Relaxed structures: R-3m PtCoO2(0001) on R-3m Bi2Se3(0001)

9 cells of PtCoO2(0001) on 4 of Bi2Se3(0001), with [11-20] along [1-210]; the film is strained by −1.8% and −1.8% in the plane and +0.8% along its normal. The learned potential PET-MAD placed the film on the substrate, for up to three pairs of terminations. DFT then relaxed up to 6 Å on each side of the interface, with the rest of the substrate held and the rest of the film rigid, and the same atoms of each slab alone.

The interface (24 Bi, 18 Co, 36 O, 18 Pt and 36 Se atoms), relaxed in r2SCAN+rVV10:
132
Lattice="8.2951 0 0 -4.1476 7.1838 0 0 0 51.84" pbc="T T F"
Se 0.008 0.007 6.618
Se 4.156 0.007 6.618
Se -2.066 3.599 6.618
Se 2.082 3.599 6.618
Bi 2.08 1.204 8.157
Bi 6.228 1.204 8.157
Bi 0.006 4.795 8.157
Bi 4.154 4.795 8.157
Se 0.005 2.398 10.093
Se 4.153 2.398 10.093
Se -2.069 5.99 10.093
Se 2.079 5.99 10.093
Bi 0 0 12.012
Bi 4.148 0 12.012
Bi -2.074 3.592 12.012
Bi 2.074 3.592 12.012
Se 2.074 1.197 13.571
Se 6.221 1.197 13.571
Se 0 4.789 13.571
Se 4.148 4.789 13.571
Se 0 2.395 16.318
Se 4.148 2.395 16.318
Se -2.074 5.986 16.318
Se 2.074 5.986 16.318
Bi 0 0 17.877
Bi 4.148 0 17.877
Bi -2.074 3.592 17.877
Bi 2.074 3.592 17.877
Se 2.074 1.197 19.812
Se 6.221 1.197 19.812
Se 0 4.789 19.812
Se 4.148 4.789 19.812
Bi 0 2.395 21.747
Bi 4.148 2.395 21.747
Bi -2.074 5.986 21.747
Bi 2.074 5.986 21.747
Se 0 0 23.306
Se 4.148 0 23.306
Se -2.074 3.592 23.306
Se 2.074 3.592 23.306
Se 2.074 1.197 26.053
Se 6.221 1.197 26.053
Se 0 4.789 26.053
Se 4.148 4.789 26.053
Bi 0 2.395 27.612
Bi 4.148 2.395 27.612
Bi -2.074 5.986 27.612
Bi 2.074 5.986 27.612
Se 0.012 0.033 29.54
Se 4.114 0.044 29.586
Se 2.039 3.601 29.558
Se 6.213 3.585 29.66
Bi 2.055 1.195 31.337
Bi -0.06 4.833 31.313
Bi 4.147 4.794 31.288
Bi 6.19 0.937 32.632
Se -2.127 5.995 32.914
Se 0.081 2.504 33.164
Se 3.993 2.488 33.195
Se 2.074 5.233 33.386
Pt 6.21 1.12 35.284
Pt 0.666 1.24 35.262
Pt 3.47 1.206 35.264
Pt -0.683 3.511 35.289
Pt 4.818 3.503 35.295
Pt 2.08 3.622 35.309
Pt 0.693 5.939 35.308
Pt -2.091 5.968 35.282
Pt 3.414 5.968 35.315
O 0.697 1.165 37.387
O 3.448 1.16 37.393
O 6.217 1.182 37.416
O -0.711 3.589 37.389
O 2.072 3.552 37.407
O 4.851 3.587 37.392
O -2.078 5.969 37.354
O 0.66 5.983 37.401
O 3.478 5.983 37.398
Co 2.071 0.377 38.367
Co 4.833 0.383 38.383
Co 7.603 0.386 38.38
Co 0.685 2.772 38.368
Co 3.456 2.771 38.371
Co 6.218 2.779 38.38
Co -0.701 5.174 38.37
Co 2.07 5.172 38.367
Co 4.841 5.175 38.369
O -0.695 1.981 39.367
O 2.07 1.972 39.361
O 4.837 1.98 39.368
O -2.078 4.377 39.365
O 0.686 4.375 39.358
O 3.455 4.375 39.358
O -3.456 6.766 39.365
O -0.7 6.765 39.367
O 2.072 6.764 39.365
Pt -0.692 1.979 41.376
Pt 2.073 1.979 41.376
Pt 4.838 1.979 41.376
Pt -2.074 4.374 41.376
Pt 0.691 4.374 41.376
Pt 3.456 4.374 41.376
Pt -3.457 6.769 41.376
Pt -0.692 6.769 41.376
Pt 2.073 6.769 41.376
O -0.687 1.983 43.344
O 2.078 1.983 43.344
O 4.843 1.983 43.344
O -2.07 4.378 43.344
O 0.695 4.378 43.344
O 3.46 4.378 43.344
O -3.452 6.772 43.344
O -0.687 6.772 43.344
O 2.078 6.772 43.344
Co 0.695 1.185 44.367
Co 3.46 1.185 44.367
Co 6.225 1.185 44.367
Co -0.688 3.579 44.367
Co 2.077 3.579 44.367
Co 4.842 3.579 44.367
Co -2.071 5.974 44.367
Co 0.695 5.974 44.367
Co 3.459 5.974 44.367
O 2.078 0.387 45.259
O 4.843 0.387 45.259
O 7.608 0.387 45.259
O 0.695 2.782 45.259
O 3.46 2.782 45.259
O 6.225 2.782 45.259
O -0.688 5.176 45.259
O 2.078 5.176 45.259
O 4.843 5.176 45.259

The strained slab of R-3m PtCoO2(0001) alone (18 Co, 36 O and 18 Pt atoms), relaxed in r2SCAN+rVV10:
72
Lattice="8.2951 0 0 -4.1476 7.1838 0 0 0 23.04" pbc="T T F"
Pt 0.663 1.209 6.541
Pt 3.428 1.209 6.541
Pt 6.193 1.209 6.541
Pt -0.72 3.603 6.541
Pt 2.046 3.603 6.541
Pt 4.811 3.603 6.541
Pt -2.102 5.998 6.541
Pt 0.663 5.998 6.541
Pt 3.428 5.998 6.541
O 0.68 1.197 8.632
O 3.445 1.197 8.632
O 6.21 1.197 8.632
O -0.703 3.592 8.632
O 2.062 3.592 8.632
O 4.827 3.592 8.632
O -2.085 5.986 8.632
O 0.68 5.986 8.632
O 3.445 5.986 8.632
Co 2.063 0.399 9.613
Co 4.828 0.399 9.613
Co 7.593 0.398 9.613
Co 0.68 2.793 9.613
Co 3.446 2.793 9.613
Co 6.21 2.793 9.613
Co -0.702 5.188 9.613
Co 2.063 5.188 9.613
Co 4.828 5.188 9.613
O -0.703 1.995 10.611
O 2.062 1.995 10.611
O 4.827 1.995 10.611
O -2.086 4.39 10.611
O 0.68 4.39 10.611
O 3.445 4.39 10.611
O -3.468 6.784 10.611
O -0.703 6.785 10.611
O 2.062 6.784 10.611
Pt -0.702 1.997 12.623
Pt 2.064 1.997 12.623
Pt 4.829 1.997 12.623
Pt -2.084 4.391 12.623
Pt 0.681 4.391 12.623
Pt 3.446 4.391 12.623
Pt -3.466 6.786 12.623
Pt -0.702 6.786 12.623
Pt 2.064 6.786 12.623
O -0.697 2 14.59
O 2.068 2 14.59
O 4.833 2 14.59
O -2.079 4.395 14.59
O 0.686 4.395 14.59
O 3.451 4.395 14.59
O -3.462 6.789 14.59
O -0.697 6.789 14.59
O 2.068 6.789 14.59
Co 0.685 1.202 15.613
Co 3.45 1.202 15.613
Co 6.215 1.202 15.613
Co -0.698 3.597 15.613
Co 2.067 3.597 15.613
Co 4.832 3.597 15.613
Co -2.08 5.991 15.613
Co 0.685 5.991 15.613
Co 3.45 5.991 15.613
O 2.068 0.404 16.505
O 4.833 0.404 16.505
O 7.598 0.404 16.505
O 0.685 2.799 16.505
O 3.45 2.799 16.505
O 6.215 2.799 16.505
O -0.697 5.194 16.505
O 2.068 5.194 16.505
O 4.833 5.194 16.505
